Relaxed surfaces of Mo2RuB2 (P4/mbm)

Miller indices refer to the conventional cell with roughly a = 5.9 Å, c = 3.1 Å. A slab's termination, or an adsorbate's site, needn't be the most stable one. Unless it was free, the lattice is the bulk crystal's, which may come from another functional.

A (211) slab (24 B, 24 Mo and 12 Ru atoms, net moment 0.4 μB), relaxed in r2SCAN with the first 20 atoms held:
60
Lattice="6.6946 0 0 -3.0601 8.1353 0 0 0 26.1056" pbc="T T F"
Ru 2.869 4.857 11.354
B 4.982 0.529 12.041
Mo 4.526 2.83 12.019
B -0.66 6.527 12.14
Mo 3.795 7.198 12.333
Ru 0.287 1.76 12.369
Mo 0.414 4.458 12.406
B -1.825 5.129 12.599
Mo 2.743 0.691 12.72
B 2.287 2.992 12.698
Ru 1.339 6.799 13.385
B 3.452 2.471 14.073
Mo 2.996 4.772 14.05
B 0.87 0.334 14.172
Mo 5.325 1.005 14.365
Ru -1.243 3.703 14.401
Mo -1.116 6.401 14.438
B 3.339 7.072 14.63
B 0.757 4.935 14.73
Mo 1.213 2.634 14.752
Ru 5.935 0.965 7.497
B -1.629 4.89 8.082
B 2.449 2.641 8.168
Mo -2.158 7.127 8.206
B 1.332 1.314 8.337
Ru 0.294 6.009 8.321
Mo 0.271 3.388 8.397
Mo 3.475 0.562 8.522
B 2.248 7.171 8.538
Mo 2.753 4.895 8.705
Ru 4.462 2.958 8.973
Mo 5.981 0.935 9.979
B 3.377 6.73 10.071
B 0.885 4.593 10.178
Mo -1.354 5.296 10.322
Mo 2.05 2.543 10.404
Ru -1.417 8.122 10.471
B -0.259 3.197 10.576
B 3.799 1.048 10.716
Mo 1.137 6.895 10.664
Ru 2.978 0.409 15.378
B 1.921 4.354 16.063
Mo 1.595 6.618 16.102
B -0.668 2.256 16.188
Mo 3.715 2.848 16.31
Ru 4.111 5.39 16.292
Mo 0.422 0.121 16.442
B 4.906 0.835 16.582
B -0.669 6.847 16.716
Mo -0.274 4.551 17.045
Ru 1.307 2.531 17.65
Mo 2.998 0.585 18.042
B 4.445 4.172 18.239
Mo 2.301 4.962 18.208
B 0.431 6.446 18.163
Mo 5.477 2.065 18.34
Ru 2.392 7.586 18.445
B 3.317 2.864 18.55
Mo -1.877 6.528 18.549
B 0.7 0.634 18.663

A (201) slab (20 B, 20 Mo and 10 Ru atoms, net moment 2.8 μB), relaxed in r2SCAN with the first 18 atoms held:
50
Lattice="5.88 0 0 0 8.6918 0 0 0 24.2175" pbc="T T F"
Mo 1.925 1.423 10.279
Mo 1.015 5.769 10.279
B 0.663 3.455 10.432
B 2.277 7.801 10.432
B 3.603 2.363 11.62
B 5.217 6.709 11.62
Mo 3.955 0.049 11.774
Mo 4.865 4.395 11.774
Ru 0 1.915 12.109
Ru 2.94 6.26 12.109
Mo 1.925 3.78 12.444
Mo 1.015 8.126 12.444
B 2.277 1.466 12.597
B 0.663 5.812 12.597
B 5.217 0.374 13.785
B 3.603 4.72 13.785
Mo 3.955 2.406 13.939
Mo 4.865 6.752 13.939
B 5.152 2.081 7.403
B 3.668 6.427 7.403
Mo 4.119 4.211 7.613
Mo 4.701 8.556 7.613
Ru 2.921 1.874 7.901
Ru 0.019 6.219 7.901
B 0.706 1.25 8.039
B 2.234 5.595 8.039
Mo 0.864 3.6 8.142
Mo 2.076 7.946 8.142
B 3.631 0.017 9.564
B 5.189 4.363 9.564
Mo 4.868 2.009 9.658
Mo 3.952 6.355 9.658
Ru 2.925 3.85 9.842
Ru 0.015 8.195 9.842
Ru 5.865 4.325 14.375
Ru 2.955 8.671 14.375
Mo 1.012 1.82 14.559
Mo 1.928 6.166 14.559
B 2.249 3.812 14.653
B 0.691 8.158 14.653
Mo 5.016 0.229 16.075
Mo 3.804 4.575 16.075
B 5.174 2.579 16.179
B 3.646 6.925 16.179
Ru 2.959 1.955 16.317
Ru 5.861 6.301 16.317
Mo 1.179 3.964 16.604
Mo 1.761 8.31 16.604
B 0.728 1.748 16.814
B 2.212 6.094 16.814

A (110) slab (12 B, 12 Mo and 6 Ru atoms, net moment 5 μB), relaxed in r2SCAN with the first 10 atoms held:
30
Lattice="3.2005 0 0 0 8.3156 0 0 0 26.5557" pbc="T T F"
Mo 0 2.079 11.448
Ru 1.6 0 12.091
Ru 1.6 4.158 12.091
Mo 0 6.237 12.734
B 1.6 2.079 13.232
Mo 0 0.643 14.17
Mo 0 3.515 14.17
B 1.6 5.299 14.17
B 1.6 7.175 14.17
B 1.6 2.079 15.108
Mo 0 6.237 7.574
Ru 1.6 4.194 7.937
Ru 1.6 8.28 7.937
Mo 0 2.079 8.617
B 1.6 6.237 9.168
B 1.6 1.162 10.013
B 1.6 2.996 10.013
Mo 0 4.778 9.986
Mo 0 7.695 9.986
B 1.6 6.237 10.985
Mo 0 6.237 15.589
Ru 1.6 0.01 16.272
Ru 1.6 4.148 16.272
Mo 0 2.079 16.943
B 1.6 6.237 17.29
B 1.6 1.11 18.198
B 1.6 3.048 18.198
Mo 0 4.803 18.378
Mo 0 7.67 18.378
B 1.6 6.237 19.028

A (210) slab (32 B, 32 Mo and 16 Ru atoms, net moment 11.1 μB), relaxed in r2SCAN:
80
Lattice="3.2005 0 0 0 26.2963 0 0 0 25.0985" pbc="T T F"
Ru 1.6 24.858 7.362
B 1.6 19.42 7.825
B 1.6 6.144 7.908
B 1.6 9.376 7.922
B 1.6 22.718 7.884
Mo 0 7.806 8.145
Mo 0 21.045 8.091
Ru 1.6 2.527 8.65
Ru 1.6 15.79 8.58
Mo 0 18.024 8.586
Mo 0 0.269 8.652
Mo 0 4.772 8.683
Mo 0 13.563 8.69
Mo 0 10.58 8.915
Mo 0 23.737 9.102
B 1.6 22.047 9.547
B 1.6 8.86 9.582
B 1.6 12.213 9.581
B 1.6 25.388 9.783
Ru 1.6 19.771 9.921
Ru 1.6 6.546 9.991
B 1.6 13.985 10.188
B 1.6 0.849 10.256
B 1.6 17.419 10.254
B 1.6 4.23 10.351
Mo 0 15.722 10.665
Mo 0 2.534 10.762
Ru 1.6 10.489 11.138
Mo 0 8.314 11.201
Mo 0 21.508 11.2
Mo 0 12.625 11.276
Ru 1.6 23.677 11.29
Mo 0 25.86 11.409
Mo 0 18.473 11.632
Mo 0 5.286 11.742
B 1.6 16.798 12.017
B 1.6 3.619 12.11
B 1.6 20.149 12.247
B 1.6 6.98 12.273
Ru 1.6 14.437 12.454
Ru 1.6 1.341 12.644
B 1.6 8.797 12.826
B 1.6 21.925 12.852
B 1.6 12.159 12.988
B 1.6 25.276 13.081
Mo 0 10.492 13.356
Mo 0 23.601 13.467
Mo 0 16.214 13.69
Mo 0 3.152 13.822
Ru 1.6 18.397 13.808
Mo 0 7.464 13.898
Mo 0 20.566 13.898
Ru 1.6 5.289 13.96
Mo 0 13.244 14.336
Mo 0 0.055 14.434
B 1.6 11.548 14.747
B 1.6 14.929 14.842
B 1.6 24.655 14.845
B 1.6 1.793 14.911
Ru 1.6 9.232 15.107
Ru 1.6 22.303 15.177
B 1.6 16.686 15.316
B 1.6 3.565 15.518
B 1.6 6.918 15.517
B 1.6 20.027 15.552
Mo 0 18.337 15.997
Mo 0 5.198 16.184
Mo 0 2.215 16.409
Mo 0 11.006 16.416
Ru 1.6 13.251 16.449
Mo 0 15.508 16.447
Mo 0 24.05 16.512
Ru 1.6 26.284 16.518
Mo 0 7.972 16.954
Mo 0 21.029 17.007
B 1.6 6.402 17.176
B 1.6 9.634 17.19
B 1.6 19.356 17.214
B 1.6 22.654 17.273
Ru 1.6 17.216 17.736

A (221) slab (24 B, 24 Mo and 12 Ru atoms, net moment 1.3 μB), relaxed in r2SCAN with the first 22 atoms held:
60
Lattice="8.3156 0 0 4.1578 7.6328 0 0 0 24.586" pbc="T T F"
B 2.079 1.14 10.322
Mo 6.237 2.753 10.777
B 5.299 0.629 11.109
B 7.175 0.629 11.109
Ru 4.158 4.445 11.109
Ru 8.316 4.445 11.109
Mo 10.395 6.137 11.441
B 2.079 0.118 11.896
Mo 3.515 1.971 11.981
Mo 8.959 1.971 11.981
B 10.395 3.824 12.066
Mo 6.237 5.437 12.52
B 5.299 3.313 12.853
B 7.175 3.313 12.853
Ru 4.158 7.129 12.853
Ru 8.316 7.129 12.853
Mo 6.237 1.189 13.185
B 2.079 2.802 13.639
Mo 3.515 4.655 13.724
Mo 8.959 4.655 13.724
B 10.395 6.508 13.809
Mo 2.079 0.488 14.264
Mo 10.395 4.924 7.537
B 2.939 2.852 7.726
B 9.534 2.852 7.726
Ru 4.146 6.655 7.814
Ru 8.328 6.655 7.814
Mo 2.079 0.74 8.181
B 6.237 2.411 8.477
B 6.237 6.023 8.494
Mo 4.772 4.203 8.572
Mo 7.701 4.203 8.572
Ru 4.279 1.686 9.032
Ru 8.194 1.686 9.032
Mo 6.237 0.032 9.107
B 9.468 5.527 9.453
B 11.321 5.527 9.453
Mo 2.079 3.352 9.813
B 6.237 5.077 10.179
Mo 4.797 6.936 10.267
Mo 7.676 6.936 10.267
Ru 4.15 1.929 14.5
Ru 8.323 1.929 14.5
B 5.301 5.987 14.538
B 7.172 5.987 14.538
Mo 6.237 3.842 14.898
B 6.237 1.533 15.426
B 10.395 5.475 15.494
Mo 8.959 7.332 15.718
Mo 11.83 7.332 15.718
Mo 2.079 3.174 15.89
Ru 4.174 4.891 16.271
Ru 8.3 4.891 16.271
B 1.19 1.096 16.384
B 2.968 1.096 16.384
Mo 6.237 6.555 16.488
Mo 4.813 2.426 16.927
Mo 7.66 2.426 16.927
B 6.237 0.768 17.03
B 6.237 4.254 17.128

A (111) slab (20 B, 20 Mo and 10 Ru atoms, net moment 2.4 μB), relaxed in r2SCAN with the first 20 atoms held:
50
Lattice="6.6946 0 0 1.53 6.5174 0 0 0 27.0808" pbc="T T F"
Ru 0.287 0.228 11.487
Mo 1.944 2.361 11.487
Ru 4.4 3.486 11.487
Mo 6.855 4.612 11.487
B 6.399 2.418 12.182
Mo 4.526 0.934 12.362
B 2.287 0.357 12.755
B 4.982 5.404 12.755
Mo 2.743 4.826 13.147
B 0.87 3.342 13.327
Mo 0.414 1.149 14.023
Ru 2.869 2.274 14.023
Mo 5.325 3.399 14.023
Ru 6.982 5.533 14.023
B 4.869 1.206 14.719
Mo 4.526 6.239 14.898
B 3.452 4.191 15.291
B 2.287 5.662 15.291
Mo 1.213 3.614 15.683
B 6.034 2.129 15.863
Mo 0.952 3.407 7.618
B 6.587 1.449 7.816
B 5.498 2.823 7.816
Mo 4.387 0.824 8.249
B 3.987 5.812 8.368
Ru 1.916 1.368 8.727
Ru 5.882 4.812 8.727
Mo 3.575 3.601 8.983
Mo 1.741 5.916 8.983
B 1.315 3.694 9.706
Mo 6.179 2.244 9.928
B 5.025 0.149 10.267
B 3.875 1.599 10.267
Mo 4.299 6.059 10.658
B 2.428 4.576 10.822
Ru 1.547 1.186 16.438
Ru 5.621 4.494 16.438
Mo 5.735 0.021 16.637
Mo 3.913 2.319 16.637
B 3.437 0.071 17.18
Mo 3.006 5.035 17.378
B 1.872 2.984 17.888
B 7.446 4.399 17.888
Mo 6.315 2.351 18.168
B 4.526 0.934 18.571
Mo 2.23 0.899 18.887
Mo 5.497 5.224 18.887
Ru 3.762 3.121 19.117
Ru 8.01 6.208 19.117
B 3.316 5.28 19.564

A (310) slab (24 B, 24 Mo and 12 Ru atoms, net moment 10.2 μB), relaxed in r2SCAN:
60
Lattice="3.2005 0 0 0 18.5943 0 0 0 24.8976" pbc="T T F"
Mo 0 10.826 7.594
B 1.6 16.709 7.554
Mo 0 7.705 7.658
Ru 1.6 3.651 7.846
Ru 1.6 13.003 7.777
B 1.6 6.091 7.886
B 1.6 1.388 8.041
Mo 0 15.227 8.103
Mo 0 18.28 8.052
B 1.6 9.302 8.222
B 1.6 10.958 9.141
Mo 0 5.181 9.266
Mo 0 2.248 9.365
B 1.6 0.505 9.61
Ru 1.6 7.352 9.699
B 1.6 14.404 9.682
Ru 1.6 16.772 9.679
Mo 0 12.677 9.824
Mo 0 9.464 9.995
B 1.6 3.788 10.293
B 1.6 5.487 11.034
Mo 0 15.242 11.206
Mo 0 18.33 11.177
B 1.6 13.527 11.34
Ru 1.6 11.156 11.404
Ru 1.6 1.89 11.554
B 1.6 8.763 11.602
Mo 0 7.044 11.88
Mo 0 4.044 11.963
B 1.6 16.827 12.027
Mo 0 12.691 12.934
B 1.6 18.502 12.87
Mo 0 9.691 13.017
B 1.6 7.972 13.295
Ru 1.6 14.845 13.344
Ru 1.6 5.579 13.494
B 1.6 3.208 13.557
Mo 0 1.492 13.692
Mo 0 16.999 13.721
B 1.6 11.248 13.863
B 1.6 12.947 14.604
Mo 0 7.271 14.902
Mo 0 4.058 15.073
B 1.6 2.33 15.216
Ru 1.6 9.383 15.198
Ru 1.6 18.557 15.219
B 1.6 16.229 15.288
Mo 0 14.487 15.533
Mo 0 11.554 15.631
B 1.6 5.777 15.756
B 1.6 7.433 16.676
Mo 0 1.508 16.794
Mo 0 17.049 16.845
B 1.6 15.346 16.856
B 1.6 10.643 17.011
Ru 1.6 3.732 17.121
Ru 1.6 13.084 17.052
Mo 0 9.03 17.24
B 1.6 0.026 17.344
Mo 0 5.909 17.303
